Relaxed structures from a DFT study of Sn on Si's site at the 90° Shockley partial in Si (Fd-3m)

They can include metastable forms and reference structures, such as a clean host or a free molecule. Learned potentials proposed many of the starting structures, and made any amorphous part.

The defect in the dipole's cell (Si575Sn, charge +2), relaxed in r2SCAN:
576
Lattice="18.8602 -18.9094 0.0129 21.0645 18.9094 -0.0214 0 0 15.3992" pbc="T T T"
Si 19.645 -16.148 0.017
Si 21.837 -15.348 0.02
Si 15.07 -12.988 0.011
Si 21.737 -12.988 0.014
Si 17.293 -12.199 0.016
Si 23.925 -12.161 0.012
Si 17.262 -9.83 0.012
Si 23.899 -9.817 0.009
Si 19.488 -9.05 0.01
Si 19.518 -6.687 0.012
Si 26.129 -6.697 0.002
Si 8.261 -5.88 0.009
Si 15.069 -5.892 0.005
Si 21.745 -5.901 0.008
Si 28.343 -5.93 0.022
Si 28.387 -3.584 0.032
Si 15.167 -3.527 0.005
Si 21.851 -3.54 0.009
Si 3.686 -2.759 0.019
Si 17.44 -2.756 0.005
Si 24.084 -2.754 0
Si 17.738 -0.405 0.014
Si 1.087 0.395 0.027
Si 19.976 0.396 -0.005
Si 20.26 2.748 0.006
Si 7.343 2.789 0.002
Si 13.746 2.892 0.017
Si 29.287 3.434 0.021
Si 22.507 3.542 0.004
Si 15.955 3.602 0.007
Si 29.358 5.836 0.021
Si 16.018 5.939 0.01
Si 22.62 5.902 0.004
Si 18.229 6.707 0.003
Si 24.863 6.677 0.005
Si 24.896 9.046 0.002
Si 11.645 9.061 -0.008
Si 18.252 9.056 0.006
Si 13.852 9.824 0.025
Si 20.461 9.844 -0.002
Si 27.13 9.83 0.013
Si 20.427 12.202 -0.005
Si 27.106 12.206 0.001
Si 16.024 12.941 -0.01
Si 22.637 12.991 -0.005
Si 22.539 15.353 -0.008
Si 18.116 16.119 -0.015
Si 3.35 -0.399 0.08
Si 7.632 0.427 0.073
Si 13.828 12.158 0.058
Si 30.602 -2.848 0.159
Si 13.35 0.61 0.264
Si 31.141 -0.601 0.667
Si 11.136 0.615 1.256
Si 33.354 -0.589 1.662
Si 11.72 -3.424 1.807
Si 10.579 2.865 1.761
Si 16.327 -16.151 1.94
Si 18.53 -15.347 1.943
Si 18.419 -12.987 1.938
Si 25.024 -12.958 1.923
Si 13.914 -12.215 1.937
Si 20.629 -12.199 1.936
Si 13.907 -9.833 1.929
Si 20.595 -9.84 1.933
Si 27.188 -9.818 1.908
Si 29.408 -9.094 1.927
Si 9.43 -9.033 1.942
Si 16.142 -9.044 1.939
Si 22.803 -9.045 1.934
Si 29.403 -6.773 1.934
Si 16.171 -6.672 1.941
Si 22.83 -6.693 1.933
Si 9.435 -6.631 1.93
Si 18.416 -5.9 1.937
Si 25.045 -5.916 1.926
Si 11.687 -5.822 1.869
Si 25.129 -3.566 1.929
Si 4.836 -3.536 1.948
Si 18.52 -3.536 1.942
Si 33.752 -2.886 1.929
Si 14.056 -2.701 1.909
Si 20.769 -2.75 1.931
Si 27.577 -0.454 1.881
Si 21.047 -0.397 1.914
Si 23.316 0.39 1.863
Si 37.712 0.396 1.912
Si 23.618 2.741 1.919
Si 4.081 2.761 1.934
Si 16.967 2.754 1.937
Sn 32.703 3.366 1.92
Si 19.192 3.542 1.933
Si 25.908 3.491 1.915
Si 6.234 3.607 1.905
Si 12.714 3.727 1.922
Si 19.3 5.9 1.93
Si 25.988 5.869 1.921
Si 12.736 6.035 1.932
Si 32.715 5.964 1.918
Si 14.952 6.736 1.935
Si 21.524 6.693 1.928
Si 8.345 6.768 1.863
Si 28.268 9.034 1.937
Si 14.955 9.065 1.946
Si 21.56 9.056 1.927
Si 17.157 9.844 1.929
Si 23.785 9.843 1.925
Si 17.12 12.19 1.927
Si 23.76 12.21 1.923
Si 19.317 12.98 1.922
Si 25.983 13.007 1.926
Si 19.216 15.332 1.914
Si 21.404 16.14 1.915
Si 21.085 18.502 1.923
Si 31.598 -6.007 2.02
Si 27.342 -2.803 1.957
Si 7.061 -2.706 1.956
Si 14.529 -0.374 2.011
Si 4.482 0.412 1.999
Si 16.746 0.399 1.962
Si 30.199 2.593 2.031
Si 28.247 6.634 1.959
Si 31.578 -3.682 2.091
Si 6.793 -0.341 2.107
Si 29.761 0.292 2.32
Si 11.234 -0.343 3.462
Si 34.283 0.309 3.698
Si 9.473 3.682 3.696
Si 26.091 -9.07 3.84
Si 12.776 -9.023 3.848
Si 12.792 -6.625 3.826
Si 24.072 -2.76 3.85
Si 10.66 -2.649 3.754
Si 24.288 -0.404 3.826
Si 36.585 -0.431 3.79
Si 1.107 0.403 3.846
Si 26.504 0.366 3.78
Si 13.686 2.78 3.828
Si 22.521 3.538 3.845
Si 22.631 5.904 3.848
Si 9.45 6.007 3.766
Si 24.877 6.683 3.844
Si 24.914 9.06 3.846
Si 20.419 12.192 3.849
Si 27.149 12.253 3.847
Si 22.627 12.982 3.846
Si 22.522 15.341 3.84
Si 18.119 16.134 3.839
Si 19.651 -16.145 3.869
Si 21.841 -15.344 3.869
Si 15.063 -13.003 3.859
Si 21.732 -12.99 3.862
Si 17.288 -12.21 3.861
Si 23.928 -12.195 3.858
Si 10.539 -9.841 3.877
Si 17.262 -9.842 3.859
Si 23.889 -9.85 3.856
Si 19.487 -9.059 3.858
Si 19.52 -6.696 3.858
Si 26.092 -6.742 3.852
Si 28.309 -6.041 3.855
Si 15.054 -5.867 3.865
Si 21.743 -5.905 3.856
Si 8.323 -5.8 3.865
Si 28.328 -3.735 3.866
Si 34.818 -3.609 3.879
Si 15.127 -3.49 3.871
Si 21.847 -3.547 3.854
Si 8.312 -3.387 3.854
Si 3.661 -2.768 3.864
Si 17.419 -2.743 3.867
Si 3.337 -0.407 3.87
Si 17.723 -0.392 3.924
Si 13.43 0.424 3.903
Si 19.993 0.394 3.873
Si 20.272 2.748 3.855
Si 26.954 2.7 3.892
Si 7.299 2.892 3.857
Si 36.253 3.538 3.855
Si 15.902 3.551 3.857
Si 29.353 5.828 3.913
Si 15.995 5.904 3.86
Si 18.21 6.684 3.852
Si 31.596 6.676 3.872
Si 11.645 6.772 3.853
Si 18.241 9.037 3.851
Si 11.639 9.092 3.86
Si 13.859 9.815 3.878
Si 20.45 9.833 3.852
Si 27.152 9.861 3.855
Si 13.842 12.138 3.909
Si 16.023 12.956 3.861
Si 30.465 -2.874 4.028
Si 34.075 2.655 3.957
Si 29.276 3.426 4.002
Si 7.704 0.602 4.122
Si 29.898 -0.628 4.536
Si 9.908 0.605 5.123
Si 27.686 -0.618 5.526
Si 10.448 2.849 5.628
Si 11.71 -3.432 5.74
Si 33.414 -0.448 5.718
Si 37.709 0.396 5.707
Si 8.359 6.747 5.715
Si 21.109 18.509 5.745
Si 16.33 -16.15 5.798
Si 18.534 -15.353 5.801
Si 18.413 -12.992 5.79
Si 25.023 -12.944 5.796
Si 13.941 -12.202 5.784
Si 20.623 -12.206 5.788
Si 13.914 -9.826 5.77
Si 20.587 -9.848 5.787
Si 27.194 -9.829 5.761
Si 22.796 -9.06 5.78
Si 29.402 -9.067 5.795
Si 9.424 -9.028 5.799
Si 16.149 -9.046 5.782
Si 16.179 -6.678 5.779
Si 22.816 -6.711 5.783
Si 29.397 -6.745 5.803
Si 9.432 -6.633 5.791
Si 31.603 -6.006 5.844
Si 18.422 -5.905 5.781
Si 25.027 -5.944 5.776
Si 11.681 -5.828 5.764
Si 4.821 -3.551 5.78
Si 25.087 -3.609 5.78
Si 18.53 -3.545 5.781
Si 27.295 -2.9 5.771
Si 20.779 -2.752 5.781
Si 33.704 -2.806 5.788
Si 7.032 -2.707 5.771
Si 14.017 -2.695 5.819
Si 21.061 -0.401 5.793
Si 4.321 0.407 5.822
Si 16.587 0.405 5.846
Si 23.297 0.401 5.774
Si 16.954 2.748 5.785
Si 4.082 2.772 5.783
Si 23.587 2.753 5.787
Si 19.188 3.535 5.776
Si 25.853 3.529 5.792
Si 32.866 3.507 5.819
Si 6.242 3.629 5.8
Si 12.661 3.582 5.754
Si 12.704 5.927 5.764
Si 19.298 5.897 5.777
Si 25.972 5.896 5.781
Si 32.786 5.885 5.773
Si 14.917 6.693 5.784
Si 21.525 6.684 5.773
Si 28.228 6.667 5.81
Si 14.939 9.034 5.8
Si 21.56 9.048 5.774
Si 28.259 9.054 5.788
Si 17.148 9.813 5.776
Si 23.785 9.832 5.772
Si 17.123 12.157 5.772
Si 23.755 12.199 5.768
Si 19.312 12.981 5.772
Si 25.977 12.992 5.77
Si 19.219 15.34 5.768
Si 21.41 16.144 5.767
Si 31.576 -3.685 5.9
Si 6.529 -0.374 5.883
Si 14.265 -0.335 5.948
Si 30.635 2.677 5.884
Si 31.231 0.369 6.169
Si 9.814 -0.374 7.309
Si 26.774 0.332 7.54
Si 10.41 -2.681 7.597
Si 24.452 -0.409 7.641
Si 34.518 0.371 7.599
Si 9.47 3.674 7.587
Si 9.442 5.997 7.643
Si 19.655 -16.148 7.724
Si 21.844 -15.347 7.722
Si 15.07 -12.994 7.714
Si 21.738 -12.987 7.714
Si 17.292 -12.201 7.716
Si 23.926 -12.16 7.712
Si 10.548 -9.86 7.715
Si 17.26 -9.833 7.712
Si 23.9 -9.817 7.709
Si 19.486 -9.051 7.711
Si 12.784 -9.05 7.697
Si 26.109 -9.037 7.686
Si 12.813 -6.665 7.675
Si 19.518 -6.688 7.712
Si 26.128 -6.697 7.702
Si 8.259 -5.877 7.713
Si 15.068 -5.896 7.706
Si 21.746 -5.901 7.708
Si 28.342 -5.931 7.723
Si 28.385 -3.586 7.732
Si 34.808 -3.639 7.687
Si 8.185 -3.506 7.7
Si 15.166 -3.529 7.705
Si 21.853 -3.539 7.71
Si 3.686 -2.759 7.72
Si 17.439 -2.757 7.706
Si 24.087 -2.752 7.702
Si 17.737 -0.407 7.715
Si 36.728 -0.41 7.66
Si 1.09 0.396 7.73
Si 19.973 0.396 7.696
Si 20.255 2.747 7.709
Si 27.023 2.694 7.666
Si 34.016 2.707 7.732
Si 7.345 2.79 7.7
Si 13.745 2.892 7.716
Si 29.333 3.432 7.743
Si 22.502 3.542 7.709
Si 36.231 3.549 7.704
Si 15.953 3.603 7.706
Si 29.363 5.83 7.719
Si 16.017 5.939 7.71
Si 22.62 5.902 7.705
Si 31.609 6.647 7.696
Si 11.648 6.738 7.683
Si 18.228 6.707 7.702
Si 24.863 6.678 7.707
Si 24.896 9.046 7.704
Si 11.645 9.061 7.692
Si 18.251 9.055 7.704
Si 13.852 9.823 7.725
Si 20.46 9.844 7.699
Si 27.13 9.829 7.715
Si 20.427 12.203 7.697
Si 27.106 12.205 7.701
Si 16.026 12.935 7.689
Si 22.637 12.992 7.695
Si 22.539 15.353 7.693
Si 18.107 16.133 7.687
Si 3.352 -0.399 7.781
Si 7.632 0.427 7.772
Si 13.828 12.156 7.758
Si 30.598 -2.854 7.857
Si 13.349 0.611 7.963
Si 31.138 -0.608 8.359
Si 11.135 0.615 8.955
Si 33.344 -0.608 9.359
Si 11.719 -3.425 9.506
Si 10.579 2.865 9.46
Si 16.328 -16.143 9.64
Si 18.533 -15.344 9.643
Si 18.422 -12.985 9.638
Si 25.025 -12.958 9.623
Si 13.896 -12.253 9.636
Si 20.631 -12.197 9.636
Si 13.892 -9.86 9.629
Si 20.597 -9.837 9.633
Si 27.188 -9.819 9.608
Si 16.131 -9.061 9.638
Si 29.408 -9.095 9.626
Si 9.432 -9.039 9.642
Si 22.806 -9.041 9.634
Si 29.402 -6.776 9.633
Si 16.165 -6.684 9.641
Si 22.835 -6.688 9.633
Si 9.436 -6.634 9.63
Si 18.411 -5.907 9.637
Si 25.051 -5.908 9.626
Si 11.687 -5.823 9.569
Si 25.142 -3.555 9.629
Si 4.837 -3.536 9.648
Si 18.517 -3.541 9.641
Si 33.749 -2.898 9.627
Si 20.767 -2.752 9.631
Si 14.055 -2.702 9.609
Si 21.046 -0.398 9.614
Si 27.614 -0.427 9.583
Si 23.316 0.389 9.563
Si 37.712 0.403 9.612
Si 23.621 2.74 9.618
Si 4.088 2.762 9.634
Si 16.963 2.754 9.637
Si 32.732 3.39 9.627
Si 19.186 3.543 9.633
Si 25.915 3.49 9.614
Si 6.24 3.608 9.605
Si 12.714 3.727 9.621
Si 32.72 5.805 9.619
Si 19.299 5.901 9.629
Si 25.991 5.868 9.62
Si 12.735 6.034 9.632
Si 14.951 6.736 9.635
Si 21.522 6.694 9.627
Si 8.346 6.768 9.563
Si 28.269 9.03 9.637
Si 14.955 9.064 9.646
Si 21.559 9.056 9.626
Si 17.157 9.842 9.629
Si 23.783 9.844 9.625
Si 17.121 12.186 9.627
Si 23.759 12.21 9.623
Si 19.315 12.986 9.622
Si 25.983 13.007 9.626
Si 19.211 15.34 9.613
Si 21.401 16.142 9.615
Si 21.084 18.503 9.623
Si 31.596 -6.01 9.72
Si 27.358 -2.784 9.658
Si 7.06 -2.703 9.655
Si 14.528 -0.374 9.71
Si 4.485 0.413 9.699
Si 16.744 0.398 9.662
Si 30.383 2.647 9.73
Si 28.252 6.629 9.658
Si 31.573 -3.685 9.79
Si 6.794 -0.339 9.806
Si 29.811 0.34 10.023
Si 11.234 -0.342 11.162
Si 34.253 0.337 11.373
Si 9.475 3.682 11.397
Si 26.092 -9.069 11.539
Si 12.775 -9.029 11.545
Si 12.791 -6.63 11.524
Si 24.075 -2.758 11.548
Si 10.659 -2.648 11.453
Si 24.295 -0.403 11.523
Si 36.568 -0.416 11.483
Si 1.11 0.404 11.543
Si 26.513 0.371 11.474
Si 33.986 2.706 11.506
Si 13.685 2.781 11.528
Si 22.516 3.538 11.539
Si 36.216 3.533 11.533
Si 22.631 5.904 11.546
Si 9.451 6.007 11.466
Si 24.876 6.683 11.541
Si 24.913 9.06 11.544
Si 20.418 12.192 11.546
Si 27.149 12.253 11.545
Si 22.627 12.982 11.545
Si 22.522 15.342 11.539
Si 18.11 16.145 11.536
Si 19.662 -16.144 11.561
Si 21.848 -15.341 11.566
Si 15.064 -13.008 11.556
Si 21.734 -12.988 11.562
Si 17.288 -12.212 11.56
Si 23.929 -12.193 11.557
Si 10.547 -9.866 11.562
Si 17.261 -9.845 11.558
Si 23.891 -9.848 11.556
Si 19.486 -9.059 11.557
Si 19.52 -6.696 11.557
Si 26.094 -6.74 11.551
Si 28.311 -6.039 11.554
Si 15.052 -5.87 11.563
Si 21.744 -5.904 11.555
Si 8.322 -5.797 11.559
Si 28.331 -3.731 11.565
Si 34.817 -3.617 11.575
Si 15.126 -3.493 11.57
Si 21.849 -3.546 11.553
Si 8.312 -3.385 11.552
Si 3.662 -2.768 11.563
Si 17.418 -2.744 11.566
Si 3.34 -0.407 11.568
Si 17.721 -0.394 11.622
Si 13.43 0.424 11.602
Si 19.991 0.394 11.571
Si 20.268 2.748 11.552
Si 26.984 2.699 11.575
Si 7.3 2.892 11.558
Si 15.9 3.551 11.557
Si 29.357 5.823 11.615
Si 15.994 5.904 11.56
Si 31.608 6.638 11.553
Si 18.209 6.684 11.553
Si 11.645 6.771 11.553
Si 18.241 9.037 11.552
Si 11.639 9.091 11.56
Si 13.859 9.815 11.578
Si 20.45 9.833 11.55
Si 27.151 9.86 11.552
Si 13.842 12.138 11.61
Si 16.024 12.95 11.56
Si 30.466 -2.868 11.726
Si 29.324 3.423 11.679
Si 7.705 0.602 11.822
Si 29.908 -0.616 12.232
Si 9.908 0.605 12.824
Si 27.691 -0.614 13.222
Si 10.448 2.849 13.329
Si 11.71 -3.432 13.438
Si 33.41 -0.451 13.397
Si 37.709 0.395 13.398
Si 32.867 3.508 13.448
Si 8.359 6.747 13.415
Si 21.11 18.509 13.438
Si 16.331 -16.15 13.47
Si 18.534 -15.353 13.481
Si 18.413 -12.992 13.488
Si 25.023 -12.944 13.497
Si 13.941 -12.202 13.479
Si 20.624 -12.205 13.488
Si 13.914 -9.825 13.469
Si 20.588 -9.847 13.485
Si 27.194 -9.829 13.461
Si 22.796 -9.059 13.479
Si 29.402 -9.067 13.494
Si 9.423 -9.027 13.478
Si 16.149 -9.046 13.48
Si 16.179 -6.678 13.478
Si 22.817 -6.71 13.482
Si 29.397 -6.745 13.502
Si 9.431 -6.633 13.479
Si 31.603 -6.004 13.543
Si 18.422 -5.905 13.48
Si 25.028 -5.942 13.475
Si 11.681 -5.828 13.461
Si 4.821 -3.551 13.479
Si 25.089 -3.606 13.479
Si 18.53 -3.545 13.48
Si 27.299 -2.896 13.469
Si 20.779 -2.752 13.478
Si 33.703 -2.808 13.476
Si 7.032 -2.707 13.469
Si 14.017 -2.695 13.517
Si 21.062 -0.401 13.489
Si 4.321 0.407 13.521
Si 16.587 0.405 13.545
Si 23.298 0.401 13.469
Si 16.954 2.748 13.484
Si 4.082 2.773 13.483
Si 23.588 2.753 13.474
Si 19.188 3.535 13.475
Si 25.854 3.529 13.467
Si 6.242 3.629 13.501
Si 12.661 3.582 13.455
Si 12.704 5.927 13.464
Si 19.298 5.897 13.477
Si 25.972 5.895 13.477
Si 32.786 5.886 13.473
Si 14.917 6.693 13.485
Si 21.525 6.684 13.472
Si 28.228 6.667 13.507
Si 14.939 9.034 13.5
Si 21.56 9.048 13.473
Si 28.259 9.054 13.484
Si 17.147 9.814 13.477
Si 23.785 9.832 13.471
Si 17.123 12.158 13.473
Si 23.755 12.199 13.467
Si 19.312 12.981 13.468
Si 25.977 12.992 13.469
Si 19.219 15.339 13.46
Si 21.41 16.144 13.464
Si 31.574 -3.683 13.599
Si 6.529 -0.374 13.583
Si 14.265 -0.335 13.647
Si 30.637 2.678 13.589
Si 31.234 0.371 13.877
Si 9.814 -0.375 15.01
Si 26.766 0.33 15.234
Si 10.411 -2.681 15.296
Si 24.447 -0.41 15.337
Si 34.542 0.329 15.27
Si 26.993 2.695 15.349
Si 34.108 2.656 15.278
Si 9.469 3.674 15.288
Si 9.442 5.997 15.343
Si 10.54 -9.834 15.4
Si 12.785 -9.044 15.394
Si 26.108 -9.037 15.386
Si 12.814 -6.66 15.373
Si 34.808 -3.631 15.384
Si 8.186 -3.508 15.397
Si 36.747 -0.43 15.352
Si 36.271 3.554 15.38
Si 11.648 6.739 15.383
Si 31.596 6.687 15.376
